Relaxed structures: Fm-3m TiN(100) on Fm-3m AgBr(100)

2 cells of TiN(100) on 1 of AgBr(100), with [010] along [011]; the film is strained by −4.1% and −4.1% in the plane and +1.5% along its normal. The learned potential PET-MAD placed the film on the substrate, for up to three pairs of terminations. DFT then relaxed up to 6 Å on each side of the interface, with the rest of the substrate held and the rest of the film rigid, and the same atoms of each slab alone.

The interface (8 Ag, 8 Br, 12 N and 12 Ti atoms), relaxed in r2SCAN+rVV10:
40
Lattice="4.0586 0 0 0 4.0586 0 0 0 48" pbc="T T F"
Br 4.055 0.018 7.013
Ag 2.028 2.046 7.312
Ag 0.006 0.01 9.872
Br 2.035 2.041 10.086
Br 0 0 12.904
Ag 2.029 2.029 12.904
Ag 0 0 15.774
Br 2.029 2.029 15.774
Br 0 0 18.644
Ag 2.029 2.029 18.644
Ag 0 0 21.514
Br 2.029 2.029 21.514
Ag 2.072 1.991 24.379
Br 0.04 4.023 24.403
Br 2.083 1.986 27.312
Ag 0.054 4.015 27.29
N 0.057 1.986 30.106
Ti 2.086 1.986 30.147
N 2.086 4.015 30.107
Ti 0.057 4.015 30.211
N 2.086 1.986 32.237
N 0.057 4.015 32.229
Ti 0.057 1.985 32.313
Ti 2.087 4.015 32.314
Ti 2.087 1.986 34.392
Ti 0.057 4.015 34.398
N 0.057 1.986 34.467
N 2.087 4.015 34.467
Ti 0.057 1.986 36.607
N 2.087 1.985 36.577
N 0.058 4.014 36.577
Ti 2.087 4.015 36.607
N 0.056 1.983 38.735
Ti 2.084 1.983 38.714
Ti 0.055 4.013 38.714
N 2.085 4.013 38.735
Ti 0.057 1.984 40.755
Ti 2.086 4.013 40.755
N 2.086 1.986 40.986
N 0.057 4.015 40.986

The strained slab of Fm-3m TiN(100) alone (12 N and 12 Ti atoms), relaxed in r2SCAN+rVV10:
24
Lattice="4.0586 0 0 0 4.0586 0 0 0 24" pbc="T T F"
N 0.059 1.989 6.54
N 2.088 4.019 6.541
Ti 2.088 1.989 6.72
Ti 0.059 4.019 6.72
N 2.088 1.989 8.738
N 0.059 4.019 8.738
Ti 0.059 1.989 8.803
Ti 2.088 4.019 8.803
N 0.058 1.989 10.946
Ti 2.088 1.989 10.89
Ti 0.059 4.019 10.89
N 2.088 4.019 10.946
Ti 0.058 1.99 13.09
N 2.088 1.989 13.06
N 0.059 4.018 13.06
Ti 2.088 4.019 13.09
N 0.057 1.987 15.218
Ti 2.085 1.987 15.197
Ti 0.056 4.016 15.197
N 2.086 4.016 15.218
Ti 0.058 1.988 17.238
Ti 2.087 4.017 17.238
N 2.087 1.989 17.469
N 0.058 4.019 17.469
